Relaxed structures: CaYPd6

In CaYPd6, one Ca atom in 4 was replaced by Sr, Zr or La. All runs used one cell of 32 atoms, in which the atoms and the lattice relaxed.

CaYPd6 (P4/mmm), relaxed in r2SCAN:
{"group": "P4/mmm", "cell": {"a": 4.099, "c": 8.172}, "sites": [["Ca", "1a", 0, 0, 0], ["Pd", "1c", 0.5, 0.5, 0], ["Pd", "1d", 0.5, 0.5, 0.5], ["Pd", "4i", 0, 0.5, 0.2523], ["Y", "1b", 0, 0, 0.5]]}

CaYPd6 (P4/mmm), relaxed in PBEsol:
{"group": "P4/mmm", "cell": {"a": 4.061, "c": 8.082}, "sites": [["Ca", "1a", 0, 0, 0], ["Pd", "1c", 0.5, 0.5, 0], ["Pd", "1d", 0.5, 0.5, 0.5], ["Pd", "4i", 0, 0.5, 0.2517], ["Y", "1b", 0, 0, 0.5]]}

CaYPd6 (P4/mmm), relaxed in r2SCAN+SOC:
{"group": "P4/mmm", "cell": {"a": 4.099, "c": 8.171}, "sites": [["Ca", "1a", 0, 0, 0], ["Pd", "1c", 0.5, 0.5, 0], ["Pd", "1d", 0.5, 0.5, 0.5], ["Pd", "4i", 0, 0.5, 0.2523], ["Y", "1b", 0, 0, 0.5]]}

CaYPd6 (P4/mmm), relaxed in HSE06:
{"group": "P4/mmm", "cell": {"a": 4.109, "c": 8.212}, "sites": [["Ca", "1a", 0, 0, 0], ["Pd", "1c", 0.5, 0.5, 0], ["Pd", "1d", 0.5, 0.5, 0.5], ["Pd", "4i", 0, 0.5, 0.2541], ["Y", "1b", 0, 0, 0.5]]}

Sr substituting for Ca in CaYPd6 (P4/mmm), 1 in 4, relaxed in r2SCAN:
{"group": "I4/mmm", "cell": {"a": 8.223, "c": 16.428}, "sites": [["Ca", "2b", 0, 0, 0.5], ["Ca", "4c", 0, 0.5, 0], ["Pd", "8f", 0.25, 0.25, 0.25], ["Pd", "8h", 0.2455, 0.2455, 0.5], ["Pd", "16n", 0, 0.25, 0.3737], ["Pd", "16n", 0, 0.2536, 0.1284], ["Sr", "2a", 0, 0, 0], ["Y", "4d", 0, 0.5, 0.25], ["Y", "4e", 0, 0, 0.2509]]}

Sr substituting for Ca in CaYPd6 (P4/mmm), 1 in 4, relaxed in PBEsol:
{"group": "I4/mmm", "cell": {"a": 8.145, "c": 16.237}, "sites": [["Ca", "2b", 0, 0, 0.5], ["Ca", "4c", 0, 0.5, 0], ["Pd", "8f", 0.25, 0.25, 0.25], ["Pd", "8h", 0.2459, 0.2459, 0.5], ["Pd", "16n", 0, 0.2498, 0.3739], ["Pd", "16n", 0, 0.2533, 0.1278], ["Sr", "2a", 0, 0, 0], ["Y", "4d", 0, 0.5, 0.25], ["Y", "4e", 0, 0, 0.2506]]}

Sr substituting for Ca in CaYPd6 (P4/mmm), 1 in 4, relaxed in r2SCAN+SOC:
{"group": "I4/mmm", "cell": {"a": 8.223, "c": 16.422}, "sites": [["Ca", "2b", 0, 0, 0.5], ["Ca", "4c", 0, 0.5, 0], ["Pd", "8f", 0.25, 0.25, 0.25], ["Pd", "8h", 0.2455, 0.2455, 0.5], ["Pd", "16n", 0, 0.2499, 0.3737], ["Pd", "16n", 0, 0.2536, 0.1283], ["Sr", "2a", 0, 0, 0], ["Y", "4d", 0, 0.5, 0.25], ["Y", "4e", 0, 0, 0.2508]]}

Sr substituting for Ca in CaYPd6 (P4/mmm), 1 in 4, relaxed in HSE06:
{"group": "I4/mmm", "cell": {"a": 8.241, "c": 16.494}, "sites": [["Ca", "2b", 0, 0, 0.5], ["Ca", "4c", 0, 0.5, 0], ["Pd", "8f", 0.25, 0.25, 0.25], ["Pd", "8h", 0.2458, 0.2458, 0.5], ["Pd", "16n", 0, 0.2501, 0.3729], ["Pd", "16n", 0, 0.2531, 0.129], ["Sr", "2a", 0, 0, 0], ["Y", "4d", 0, 0.5, 0.25], ["Y", "4e", 0, 0, 0.2511]]}

Zr substituting for Ca in CaYPd6 (P4/mmm), 1 in 4, relaxed in r2SCAN:
{"group": "I4/mmm", "cell": {"a": 8.176, "c": 16.279}, "sites": [["Ca", "2b", 0, 0, 0.5], ["Ca", "4c", 0, 0.5, 0], ["Pd", "8f", 0.25, 0.25, 0.25], ["Pd", "8h", 0.2434, 0.2434, 0], ["Pd", "16n", 0, 0.2446, 0.1236], ["Pd", "16n", 0, 0.2516, 0.3745], ["Y", "4d", 0, 0.5, 0.25], ["Y", "4e", 0, 0, 0.251], ["Zr", "2a", 0, 0, 0]]}

Zr substituting for Ca in CaYPd6 (P4/mmm), 1 in 4, relaxed in PBEsol:
{"group": "I4/mmm", "cell": {"a": 8.102, "c": 16.108}, "sites": [["Ca", "2b", 0, 0, 0.5], ["Ca", "4c", 0, 0.5, 0], ["Pd", "8f", 0.25, 0.25, 0.25], ["Pd", "8h", 0.2442, 0.2442, 0], ["Pd", "16n", 0, 0.245, 0.1237], ["Pd", "16n", 0, 0.2515, 0.3748], ["Y", "4d", 0, 0.5, 0.25], ["Y", "4e", 0, 0, 0.2512], ["Zr", "2a", 0, 0, 0]]}

Zr substituting for Ca in CaYPd6 (P4/mmm), 1 in 4, relaxed in r2SCAN+SOC:
{"group": "I4/mmm", "cell": {"a": 8.175, "c": 16.276}, "sites": [["Ca", "2b", 0, 0, 0.5], ["Ca", "4c", 0, 0.5, 0], ["Pd", "8f", 0.25, 0.25, 0.25], ["Pd", "8h", 0.2435, 0.2435, 0], ["Pd", "16n", 0, 0.2446, 0.1236], ["Pd", "16n", 0, 0.2516, 0.3745], ["Y", "4d", 0, 0.5, 0.25], ["Y", "4e", 0, 0, 0.251], ["Zr", "2a", 0, 0, 0]]}

Zr substituting for Ca in CaYPd6 (P4/mmm), 1 in 4, relaxed in HSE06:
{"group": "I4/mmm", "cell": {"a": 8.19, "c": 16.328}, "sites": [["Ca", "2b", 0, 0, 0.5], ["Ca", "4c", 0, 0.5, 0], ["Pd", "8f", 0.25, 0.25, 0.25], ["Pd", "8h", 0.2418, 0.2418, 0], ["Pd", "16n", 0, 0.2438, 0.1239], ["Pd", "16n", 0, 0.2518, 0.3737], ["Y", "4d", 0, 0.5, 0.25], ["Y", "4e", 0, 0, 0.2507], ["Zr", "2a", 0, 0, 0]]}

La substituting for Ca in CaYPd6 (P4/mmm), 1 in 4, relaxed in r2SCAN:
{"group": "I4/mmm", "cell": {"a": 8.218, "c": 16.431}, "sites": [["Ca", "2b", 0, 0, 0.5], ["Ca", "4c", 0, 0.5, 0], ["La", "2a", 0, 0, 0], ["Pd", "8f", 0.25, 0.25, 0.25], ["Pd", "8h", 0.2479, 0.2479, 0.5], ["Pd", "16n", 0, 0.2509, 0.374], ["Pd", "16n", 0, 0.2517, 0.1278], ["Y", "4d", 0, 0.5, 0.25], ["Y", "4e", 0, 0, 0.2524]]}

La substituting for Ca in CaYPd6 (P4/mmm), 1 in 4, relaxed in PBEsol:
{"group": "I4/mmm", "cell": {"a": 8.142, "c": 16.236}, "sites": [["Ca", "2b", 0, 0, 0.5], ["Ca", "4c", 0, 0.5, 0], ["La", "2a", 0, 0, 0], ["Pd", "8f", 0.25, 0.25, 0.25], ["Pd", "8h", 0.2479, 0.2479, 0.5], ["Pd", "16n", 0, 0.2507, 0.3742], ["Pd", "16n", 0, 0.2516, 0.1274], ["Y", "4d", 0, 0.5, 0.25], ["Y", "4e", 0, 0, 0.2521]]}

La substituting for Ca in CaYPd6 (P4/mmm), 1 in 4, relaxed in r2SCAN+SOC:
{"group": "I4/mmm", "cell": {"a": 8.218, "c": 16.424}, "sites": [["Ca", "2b", 0, 0, 0.5], ["Ca", "4c", 0, 0.5, 0], ["La", "2a", 0, 0, 0], ["Pd", "8f", 0.25, 0.25, 0.25], ["Pd", "8h", 0.2478, 0.2478, 0.5], ["Pd", "16n", 0, 0.2509, 0.374], ["Pd", "16n", 0, 0.2518, 0.1278], ["Y", "4d", 0, 0.5, 0.25], ["Y", "4e", 0, 0, 0.2523]]}

La substituting for Ca in CaYPd6 (P4/mmm), 1 in 4, relaxed in HSE06:
{"group": "I4/mmm", "cell": {"a": 8.231, "c": 16.482}, "sites": [["Ca", "2b", 0, 0, 0.5], ["Ca", "4c", 0, 0.5, 0], ["La", "2a", 0, 0, 0], ["Pd", "8f", 0.25, 0.25, 0.25], ["Pd", "8h", 0.249, 0.249, 0.5], ["Pd", "16n", 0, 0.2511, 0.1282], ["Pd", "16n", 0, 0.2512, 0.3733], ["Y", "4d", 0, 0.5, 0.25], ["Y", "4e", 0, 0, 0.2525]]}
